Relaxed structures from a DFT study of the reaction SiH2* → SiH* + H* (decomposition of an adsorbed fragment; the group's H moves to a surface Si atom that is bonded to its site) bridging neighbouring atoms of two dimers in one row (Si and Si) on otherwise clean Si(001)-2×1, strained by +1.5% in its plane

They can include metastable forms and reference structures, such as a clean host or a free molecule. Learned potentials proposed many of the starting structures, and made any amorphous part.

A slab (H34Si113), relaxed in r2SCAN+rVV10 with the first 64 atoms held:
147
Lattice="15.6054 0 0 0 15.6054 0 0 0 25" pbc="T T F"
H 1.951 0.807 6
H 5.852 0.807 6
H 9.753 0.807 6
H 13.655 0.807 6
H 1.951 3.094 6
H 5.852 3.094 6
H 9.753 3.094 6
H 13.655 3.094 6
H 1.951 4.708 6
H 5.852 4.708 6
H 9.753 4.708 6
H 13.655 4.708 6
H 1.951 6.996 6
H 5.852 6.996 6
H 9.753 6.996 6
H 13.655 6.996 6
H 1.951 8.61 6
H 5.852 8.61 6
H 9.753 8.61 6
H 13.655 8.61 6
H 1.951 10.897 6
H 5.852 10.897 6
H 9.753 10.897 6
H 13.655 10.897 6
H 1.951 12.511 6
H 5.852 12.511 6
H 9.753 12.511 6
H 13.655 12.511 6
H 1.951 14.798 6
H 5.852 14.798 6
H 9.753 14.798 6
H 13.655 14.798 6
Si 1.951 1.951 6.955
Si 5.852 1.951 6.955
Si 9.753 1.951 6.955
Si 13.655 1.951 6.955
Si 1.951 5.852 6.955
Si 5.852 5.852 6.955
Si 9.753 5.852 6.955
Si 13.655 5.852 6.955
Si 1.951 9.753 6.955
Si 5.852 9.753 6.955
Si 9.753 9.753 6.955
Si 13.655 9.753 6.955
Si 1.951 13.655 6.955
Si 5.852 13.655 6.955
Si 9.753 13.655 6.955
Si 13.655 13.655 6.955
Si 0 1.951 8.3
Si 3.901 1.951 8.3
Si 7.803 1.951 8.3
Si 11.704 1.951 8.3
Si 0 5.852 8.3
Si 3.901 5.852 8.3
Si 7.803 5.852 8.3
Si 11.704 5.852 8.3
Si 0 9.753 8.3
Si 3.901 9.753 8.3
Si 7.803 9.753 8.3
Si 11.704 9.753 8.3
Si 0 13.655 8.3
Si 3.901 13.655 8.3
Si 7.803 13.655 8.3
Si 11.704 13.655 8.3
Si 3.961 -0.001 9.641
Si 15.581 0 9.644
Si 15.536 3.903 9.641
Si 3.959 7.794 9.625
Si 7.796 7.802 9.646
Si 11.783 7.792 9.628
Si 15.598 7.8 9.641
Si 3.913 11.71 9.632
Si 7.746 11.706 9.631
Si 11.746 11.718 9.623
Si 15.552 11.707 9.633
Si 3.923 3.906 9.656
Si 7.743 3.906 9.652
Si 11.696 3.909 9.664
Si 7.782 15.598 9.652
Si 11.74 15.595 9.66
Si 9.751 11.72 10.834
Si 1.977 0.003 10.878
Si 1.913 3.903 10.88
Si 9.7 3.934 10.936
Si 1.99 7.798 10.877
Si 9.813 7.761 10.868
Si 1.923 11.704 10.878
Si 9.757 15.579 10.934
Si 5.875 0.004 11.097
Si 13.67 0.005 11.093
Si 5.835 3.92 11.114
Si 13.618 3.91 11.093
Si 5.864 7.777 11.061
Si 13.695 7.793 11.079
Si 5.819 11.715 11.063
Si 13.643 11.708 11.076
Si 9.846 9.761 12.055
Si 9.728 1.95 12.208
Si 1.942 1.952 12.188
Si 1.948 5.852 12.191
Si 1.971 9.751 12.183
Si 9.711 13.592 12.247
Si 1.943 13.656 12.18
Si 9.709 5.88 12.285
Si 5.823 9.742 12.396
Si 5.845 1.956 12.495
Si 13.643 1.957 12.49
Si 5.874 5.875 12.534
Si 13.64 5.858 12.499
Si 13.695 9.754 12.452
Si 5.828 13.648 12.491
Si 13.663 13.653 12.482
Si 7.967 9.716 13.379
Si 3.774 1.854 13.715
Si 11.567 1.89 13.708
Si 0.107 2.056 13.717
Si 7.9 2.073 13.739
Si 0.11 5.752 13.717
Si 3.784 5.961 13.718
Si 3.807 9.647 13.711
Si 11.641 9.626 13.658
Si 0.137 9.85 13.701
Si 0.12 13.55 13.716
Si 11.6 13.736 13.731
Si 3.767 13.763 13.712
Si 7.915 5.912 13.846
Si 11.586 5.995 13.755
Si 7.851 13.54 13.794
Si 0.992 0.005 14.441
Si 2.9 3.91 14.444
Si 10.699 3.956 14.447
Si 1.005 7.798 14.442
Si 10.841 11.646 14.429
Si 2.912 11.698 14.43
Si 8.762 0.005 14.475
Si 8.63 8.007 14.872
Si 8.511 11.478 14.864
Si 3.22 0.006 15.132
Si 10.994 0.009 15.064
Si 0.67 3.904 15.128
Si 8.482 3.946 15.102
Si 3.235 7.806 15.133
Si 0.685 11.695 15.119
Si 11.047 7.867 15.151
H 6.363 9.78 16.319
Si 7.854 9.716 16.387
H 8.258 9.783 17.821

A slab (H36Si113), relaxed in r2SCAN+rVV10 with the first 64 atoms held:
149
Lattice="15.6054 0 0 0 15.6054 0 0 0 25" pbc="T T F"
H 1.951 0.807 6
H 5.852 0.807 6
H 9.753 0.807 6
H 13.655 0.807 6
H 1.951 3.094 6
H 5.852 3.094 6
H 9.753 3.094 6
H 13.655 3.094 6
H 1.951 4.708 6
H 5.852 4.708 6
H 9.753 4.708 6
H 13.655 4.708 6
H 1.951 6.996 6
H 5.852 6.996 6
H 9.753 6.996 6
H 13.655 6.996 6
H 1.951 8.61 6
H 5.852 8.61 6
H 9.753 8.61 6
H 13.655 8.61 6
H 1.951 10.897 6
H 5.852 10.897 6
H 9.753 10.897 6
H 13.655 10.897 6
H 1.951 12.511 6
H 5.852 12.511 6
H 9.753 12.511 6
H 13.655 12.511 6
H 1.951 14.798 6
H 5.852 14.798 6
H 9.753 14.798 6
H 13.655 14.798 6
Si 1.951 1.951 6.955
Si 5.852 1.951 6.955
Si 9.753 1.951 6.955
Si 13.655 1.951 6.955
Si 1.951 5.852 6.955
Si 5.852 5.852 6.955
Si 9.753 5.852 6.955
Si 13.655 5.852 6.955
Si 1.951 9.753 6.955
Si 5.852 9.753 6.955
Si 9.753 9.753 6.955
Si 13.655 9.753 6.955
Si 1.951 13.655 6.955
Si 5.852 13.655 6.955
Si 9.753 13.655 6.955
Si 13.655 13.655 6.955
Si 0 1.951 8.3
Si 3.901 1.951 8.3
Si 7.803 1.951 8.3
Si 11.704 1.951 8.3
Si 0 5.852 8.3
Si 3.901 5.852 8.3
Si 7.803 5.852 8.3
Si 11.704 5.852 8.3
Si 0 9.753 8.3
Si 3.901 9.753 8.3
Si 7.803 9.753 8.3
Si 11.704 9.753 8.3
Si 0 13.655 8.3
Si 3.901 13.655 8.3
Si 7.803 13.655 8.3
Si 11.704 13.655 8.3
Si 15.539 3.901 9.64
Si 3.956 7.795 9.626
Si 7.783 7.798 9.632
Si 11.778 7.791 9.623
Si 15.594 7.8 9.641
Si 3.914 11.711 9.635
Si 7.751 11.706 9.633
Si 11.746 11.718 9.623
Si 15.552 11.708 9.633
Si 3.963 15.603 9.645
Si 15.577 -0.001 9.651
Si 3.924 3.905 9.655
Si 7.748 3.907 9.655
Si 11.7 3.909 9.661
Si 7.786 15.602 9.654
Si 11.737 15.596 9.664
Si 9.794 7.774 10.841
Si 9.755 11.736 10.84
Si 1.977 0 10.879
Si 1.915 3.899 10.879
Si 9.709 3.932 10.94
Si 1.986 7.8 10.879
Si 1.922 11.704 10.879
Si 9.755 15.58 10.942
Si 5.836 3.912 11.113
Si 13.621 3.901 11.09
Si 5.863 7.781 11.06
Si 13.687 7.8 11.078
Si 5.823 11.717 11.064
Si 13.645 11.715 11.075
Si 5.881 15.601 11.103
Si 13.663 15.599 11.104
Si 9.858 9.755 12.028
Si 1.944 1.95 12.188
Si 9.734 1.954 12.218
Si 1.945 5.85 12.187
Si 1.971 9.752 12.185
Si 1.943 13.655 12.187
Si 9.698 5.901 12.255
Si 9.733 13.611 12.256
Si 5.836 9.747 12.397
Si 5.848 1.951 12.5
Si 13.644 1.953 12.495
Si 5.86 5.871 12.523
Si 13.655 5.855 12.484
Si 13.691 9.759 12.451
Si 5.847 13.641 12.504
Si 13.635 13.644 12.507
Si 7.993 9.742 13.371
Si 11.608 9.763 13.609
Si 3.776 1.849 13.718
Si 11.575 1.866 13.731
Si 7.906 2.047 13.742
Si 0.111 2.051 13.718
Si 0.114 5.747 13.719
Si 11.585 5.925 13.714
Si 3.776 5.958 13.715
Si 3.811 9.649 13.709
Si 0.134 9.855 13.703
Si 0.11 13.545 13.717
Si 11.556 13.663 13.746
Si 3.774 13.758 13.714
Si 7.904 5.894 13.829
Si 7.879 13.519 13.81
Si 2.897 3.904 14.445
Si 1.005 7.802 14.435
Si 2.915 11.698 14.436
Si 0.992 15.6 14.441
Si 10.67 3.907 14.467
Si 8.786 15.59 14.483
Si 10.924 7.89 14.87
Si 8.522 8.005 14.876
Si 8.57 11.459 14.885
Si 10.971 11.65 14.869
Si 3.22 -0.001 15.133
Si 0.668 3.898 15.133
Si 8.459 3.935 15.092
Si 3.233 7.807 15.128
Si 0.686 11.696 15.125
Si 11.006 15.58 15.052
H 11.466 7.922 16.26
H 6.308 9.76 16.304
H 11.488 11.572 16.267
Si 7.799 9.742 16.39
H 8.181 9.741 17.831

A slab (H34Si113), relaxed in r2SCAN+rVV10 with the first 64 atoms held:
147
Lattice="15.6054 0 0 0 15.6054 0 0 0 25" pbc="T T F"
H 1.951 0.807 6
H 5.852 0.807 6
H 9.753 0.807 6
H 13.655 0.807 6
H 1.951 3.094 6
H 5.852 3.094 6
H 9.753 3.094 6
H 13.655 3.094 6
H 1.951 4.708 6
H 5.852 4.708 6
H 9.753 4.708 6
H 13.655 4.708 6
H 1.951 6.996 6
H 5.852 6.996 6
H 9.753 6.996 6
H 13.655 6.996 6
H 1.951 8.61 6
H 5.852 8.61 6
H 9.753 8.61 6
H 13.655 8.61 6
H 1.951 10.897 6
H 5.852 10.897 6
H 9.753 10.897 6
H 13.655 10.897 6
H 1.951 12.511 6
H 5.852 12.511 6
H 9.753 12.511 6
H 13.655 12.511 6
H 1.951 14.798 6
H 5.852 14.798 6
H 9.753 14.798 6
H 13.655 14.798 6
Si 1.951 1.951 6.955
Si 5.852 1.951 6.955
Si 9.753 1.951 6.955
Si 13.655 1.951 6.955
Si 1.951 5.852 6.955
Si 5.852 5.852 6.955
Si 9.753 5.852 6.955
Si 13.655 5.852 6.955
Si 1.951 9.753 6.955
Si 5.852 9.753 6.955
Si 9.753 9.753 6.955
Si 13.655 9.753 6.955
Si 1.951 13.655 6.955
Si 5.852 13.655 6.955
Si 9.753 13.655 6.955
Si 13.655 13.655 6.955
Si 0 1.951 8.3
Si 3.901 1.951 8.3
Si 7.803 1.951 8.3
Si 11.704 1.951 8.3
Si 0 5.852 8.3
Si 3.901 5.852 8.3
Si 7.803 5.852 8.3
Si 11.704 5.852 8.3
Si 0 9.753 8.3
Si 3.901 9.753 8.3
Si 7.803 9.753 8.3
Si 11.704 9.753 8.3
Si 0 13.655 8.3
Si 3.901 13.655 8.3
Si 7.803 13.655 8.3
Si 11.704 13.655 8.3
Si 15.577 -0.001 9.65
Si 15.541 3.902 9.638
Si 3.956 7.794 9.625
Si 7.787 7.798 9.635
Si 11.777 7.79 9.626
Si 15.596 7.8 9.64
Si 3.916 11.711 9.633
Si 7.756 11.706 9.636
Si 11.745 11.718 9.624
Si 15.555 11.708 9.632
Si 3.963 15.604 9.645
Si 3.924 3.905 9.654
Si 7.745 3.907 9.652
Si 11.698 3.91 9.661
Si 7.784 15.601 9.654
Si 11.733 15.596 9.666
Si 1.977 0.001 10.879
Si 1.916 3.9 10.879
Si 9.706 3.933 10.936
Si 1.987 7.8 10.878
Si 9.797 7.768 10.851
Si 1.925 11.706 10.878
Si 9.76 11.73 10.851
Si 9.75 15.578 10.945
Si 5.835 3.913 11.111
Si 13.623 3.901 11.085
Si 5.862 7.779 11.058
Si 13.688 7.799 11.076
Si 5.823 11.719 11.062
Si 13.647 11.716 11.072
Si 5.88 15.603 11.102
Si 13.663 15.603 11.101
Si 9.854 9.749 12.042
Si 1.943 1.951 12.189
Si 9.722 1.955 12.211
Si 1.948 5.851 12.186
Si 1.973 9.753 12.183
Si 1.945 13.656 12.186
Si 9.695 5.896 12.265
Si 9.727 13.605 12.267
Si 5.828 9.747 12.391
Si 13.703 9.76 12.446
Si 5.847 1.953 12.498
Si 13.646 1.957 12.491
Si 5.862 5.87 12.523
Si 13.664 5.853 12.479
Si 5.845 13.643 12.503
Si 13.647 13.647 12.5
Si 7.977 9.737 13.369
Si 11.634 9.759 13.616
Si 3.776 1.851 13.717
Si 11.57 1.884 13.712
Si 0.109 2.054 13.718
Si 7.902 2.059 13.741
Si 0.119 5.748 13.719
Si 11.602 5.916 13.716
Si 3.779 5.958 13.715
Si 3.811 9.65 13.707
Si 0.139 9.857 13.702
Si 0.116 13.547 13.717
Si 11.576 13.68 13.74
Si 3.775 13.762 13.713
Si 7.901 5.89 13.835
Si 7.872 13.521 13.812
Si 0.991 -0.001 14.441
Si 2.898 3.905 14.445
Si 1.004 7.802 14.437
Si 2.916 11.7 14.434
Si 10.659 3.916 14.463
Si 8.761 15.598 14.484
Si 10.911 7.877 14.815
Si 10.944 11.663 14.782
Si 8.518 8 14.871
Si 8.562 11.458 14.878
Si 10.988 15.597 15.014
Si 3.219 0.002 15.132
Si 0.669 3.9 15.135
Si 8.448 3.938 15.112
Si 3.232 7.808 15.126
Si 0.689 11.698 15.125
H 6.327 9.761 16.318
Si 7.818 9.738 16.394
H 8.214 9.739 17.831

A slab (H34Si113), relaxed in r2SCAN+rVV10 with the first 64 atoms held:
147
Lattice="15.6054 0 0 0 15.6054 0 0 0 25" pbc="T T F"
H 1.951 0.807 6
H 5.852 0.807 6
H 9.753 0.807 6
H 13.655 0.807 6
H 1.951 3.094 6
H 5.852 3.094 6
H 9.753 3.094 6
H 13.655 3.094 6
H 1.951 4.708 6
H 5.852 4.708 6
H 9.753 4.708 6
H 13.655 4.708 6
H 1.951 6.996 6
H 5.852 6.996 6
H 9.753 6.996 6
H 13.655 6.996 6
H 1.951 8.61 6
H 5.852 8.61 6
H 9.753 8.61 6
H 13.655 8.61 6
H 1.951 10.897 6
H 5.852 10.897 6
H 9.753 10.897 6
H 13.655 10.897 6
H 1.951 12.511 6
H 5.852 12.511 6
H 9.753 12.511 6
H 13.655 12.511 6
H 1.951 14.798 6
H 5.852 14.798 6
H 9.753 14.798 6
H 13.655 14.798 6
Si 1.951 1.951 6.955
Si 5.852 1.951 6.955
Si 9.753 1.951 6.955
Si 13.655 1.951 6.955
Si 1.951 5.852 6.955
Si 5.852 5.852 6.955
Si 9.753 5.852 6.955
Si 13.655 5.852 6.955
Si 1.951 9.753 6.955
Si 5.852 9.753 6.955
Si 9.753 9.753 6.955
Si 13.655 9.753 6.955
Si 1.951 13.655 6.955
Si 5.852 13.655 6.955
Si 9.753 13.655 6.955
Si 13.655 13.655 6.955
Si 0 1.951 8.3
Si 3.901 1.951 8.3
Si 7.803 1.951 8.3
Si 11.704 1.951 8.3
Si 0 5.852 8.3
Si 3.901 5.852 8.3
Si 7.803 5.852 8.3
Si 11.704 5.852 8.3
Si 0 9.753 8.3
Si 3.901 9.753 8.3
Si 7.803 9.753 8.3
Si 11.704 9.753 8.3
Si 0 13.655 8.3
Si 3.901 13.655 8.3
Si 7.803 13.655 8.3
Si 11.704 13.655 8.3
Si 3.935 0 9.647
Si 15.568 0 9.642
Si 7.762 3.906 9.65
Si 15.558 3.903 9.641
Si 3.949 7.796 9.623
Si 7.79 7.801 9.643
Si 11.767 7.8 9.635
Si 15.591 7.801 9.645
Si 3.918 11.708 9.628
Si 7.77 11.703 9.638
Si 11.749 11.706 9.631
Si 15.565 11.704 9.637
Si 7.77 15.602 9.645
Si 3.935 3.909 9.651
Si 11.718 3.908 9.655
Si 11.728 15.598 9.658
Si 1.948 0.004 10.895
Si 1.938 3.918 10.888
Si 9.73 3.924 10.924
Si 1.985 7.8 10.882
Si 9.789 7.781 10.882
Si 1.94 11.692 10.888
Si 9.766 11.693 10.875
Si 9.737 15.58 10.925
Si 5.829 11.717 11.047
Si 5.855 0.008 11.084
Si 5.851 3.922 11.103
Si 13.639 3.909 11.082
Si 5.856 7.782 11.052
Si 13.682 7.801 11.081
Si 13.654 11.7 11.079
Si 13.653 15.603 11.088
Si 9.894 9.735 12.138
Si 1.895 1.964 12.19
Si 9.698 1.951 12.206
Si 1.95 5.862 12.2
Si 1.962 9.743 12.191
Si 1.894 13.648 12.187
Si 9.718 13.608 12.224
Si 9.736 5.874 12.252
Si 5.788 9.75 12.383
Si 5.882 1.96 12.483
Si 13.672 1.956 12.472
Si 5.858 5.879 12.518
Si 13.643 5.856 12.482
Si 13.668 9.75 12.469
Si 5.862 13.649 12.467
Si 13.671 13.647 12.478
Si 7.918 9.764 13.412
Si 0.116 1.976 13.73
Si 3.8 1.98 13.669
Si 11.598 1.969 13.679
Si 0.1 5.767 13.71
Si 3.783 5.984 13.736
Si 11.6 6.006 13.742
Si 3.794 9.626 13.729
Si 11.627 9.656 13.711
Si 0.117 9.835 13.698
Si 0.119 13.629 13.731
Si 3.794 13.641 13.668
Si 11.6 13.59 13.694
Si 7.927 1.977 13.755
Si 7.918 5.867 13.785
Si 7.896 13.679 13.759
Si 2.763 0.01 14.383
Si 2.823 3.971 14.419
Si 10.656 3.984 14.432
Si 1.003 7.8 14.438
Si 2.834 11.641 14.407
Si 10.614 15.585 14.428
Si 8.776 7.899 14.778
Si 8.592 11.621 14.781
Si 10.987 11.624 14.858
Si 0.571 0 14.982
Si 8.413 0.013 15.045
Si 0.616 3.893 15.08
Si 8.448 3.92 15.05
Si 0.63 11.706 15.073
Si 3.234 7.806 15.166
Si 11.137 7.85 15.184
H 6.27 9.698 15.844
Si 7.773 9.714 15.895
H 11.418 11.656 16.285

A slab (H34Si113), relaxed in r2SCAN+rVV10 with the first 64 atoms held:
147
Lattice="15.6054 0 0 0 15.6054 0 0 0 25" pbc="T T F"
H 1.951 0.807 6
H 5.852 0.807 6
H 9.753 0.807 6
H 13.655 0.807 6
H 1.951 3.094 6
H 5.852 3.094 6
H 9.753 3.094 6
H 13.655 3.094 6
H 1.951 4.708 6
H 5.852 4.708 6
H 9.753 4.708 6
H 13.655 4.708 6
H 1.951 6.996 6
H 5.852 6.996 6
H 9.753 6.996 6
H 13.655 6.996 6
H 1.951 8.61 6
H 5.852 8.61 6
H 9.753 8.61 6
H 13.655 8.61 6
H 1.951 10.897 6
H 5.852 10.897 6
H 9.753 10.897 6
H 13.655 10.897 6
H 1.951 12.511 6
H 5.852 12.511 6
H 9.753 12.511 6
H 13.655 12.511 6
H 1.951 14.798 6
H 5.852 14.798 6
H 9.753 14.798 6
H 13.655 14.798 6
Si 1.951 1.951 6.955
Si 5.852 1.951 6.955
Si 9.753 1.951 6.955
Si 13.655 1.951 6.955
Si 1.951 5.852 6.955
Si 5.852 5.852 6.955
Si 9.753 5.852 6.955
Si 13.655 5.852 6.955
Si 1.951 9.753 6.955
Si 5.852 9.753 6.955
Si 9.753 9.753 6.955
Si 13.655 9.753 6.955
Si 1.951 13.655 6.955
Si 5.852 13.655 6.955
Si 9.753 13.655 6.955
Si 13.655 13.655 6.955
Si 0 1.951 8.3
Si 3.901 1.951 8.3
Si 7.803 1.951 8.3
Si 11.704 1.951 8.3
Si 0 5.852 8.3
Si 3.901 5.852 8.3
Si 7.803 5.852 8.3
Si 11.704 5.852 8.3
Si 0 9.753 8.3
Si 3.901 9.753 8.3
Si 7.803 9.753 8.3
Si 11.704 9.753 8.3
Si 0 13.655 8.3
Si 3.901 13.655 8.3
Si 7.803 13.655 8.3
Si 11.704 13.655 8.3
Si 3.962 0 9.641
Si 15.582 0 9.645
Si 7.747 3.905 9.649
Si 15.542 3.902 9.638
Si 3.954 7.795 9.623
Si 7.794 7.801 9.641
Si 11.773 7.8 9.638
Si 15.591 7.801 9.64
Si 3.906 11.71 9.631
Si 7.754 11.703 9.637
Si 11.735 11.708 9.635
Si 15.546 11.706 9.634
Si 7.786 15.602 9.649
Si 3.924 3.905 9.655
Si 11.708 3.907 9.656
Si 11.746 15.598 9.657
Si 1.98 0.004 10.877
Si 1.916 3.903 10.88
Si 9.713 3.923 10.918
Si 1.985 7.799 10.874
Si 9.792 7.78 10.882
Si 1.917 11.706 10.88
Si 9.743 11.698 10.874
Si 9.761 15.585 10.922
Si 5.88 0.009 11.093
Si 13.674 -0.001 11.095
Si 5.838 3.916 11.109
Si 13.628 3.905 11.088
Si 5.864 7.78 11.053
Si 13.691 7.799 11.085
Si 5.817 11.722 11.052
Si 13.641 11.704 11.083
Si 9.902 9.739 12.138
Si 1.95 1.952 12.188
Si 9.743 1.952 12.204
Si 1.953 5.854 12.189
Si 9.743 5.869 12.249
Si 1.963 9.75 12.18
Si 9.761 13.615 12.224
Si 1.946 13.659 12.184
Si 5.796 9.75 12.382
Si 5.855 1.958 12.5
Si 13.653 1.955 12.486
Si 5.869 5.876 12.519
Si 13.654 5.852 12.487
Si 13.679 9.752 12.471
Si 5.827 13.65 12.481
Si 13.651 13.651 12.489
Si 7.928 9.753 13.416
Si 3.781 1.852 13.718
Si 11.582 1.884 13.709
Si 0.116 2.057 13.716
Si 7.919 2.082 13.736
Si 0.118 5.75 13.715
Si 3.786 5.965 13.717
Si 11.607 5.995 13.74
Si 3.794 9.645 13.711
Si 11.639 9.661 13.709
Si 0.133 9.851 13.703
Si 0.117 13.55 13.713
Si 7.881 13.586 13.738
Si 11.582 13.68 13.721
Si 3.771 13.77 13.716
Si 7.933 5.856 13.791
Si 0.996 0.002 14.439
Si 2.902 3.909 14.439
Si 10.721 3.952 14.442
Si 1.008 7.8 14.441
Si 2.912 11.704 14.428
Si 8.811 0.026 14.465
Si 8.792 7.893 14.77
Si 8.666 11.595 14.792
Si 11.062 11.655 14.844
Si 11.029 15.593 15.037
Si 3.224 0.008 15.142
Si 0.676 3.904 15.134
Si 8.501 3.943 15.114
Si 3.24 7.806 15.143
Si 0.688 11.697 15.12
Si 11.154 7.848 15.189
H 6.295 9.729 15.852
Si 7.797 9.713 15.903
H 11.469 11.647 16.28
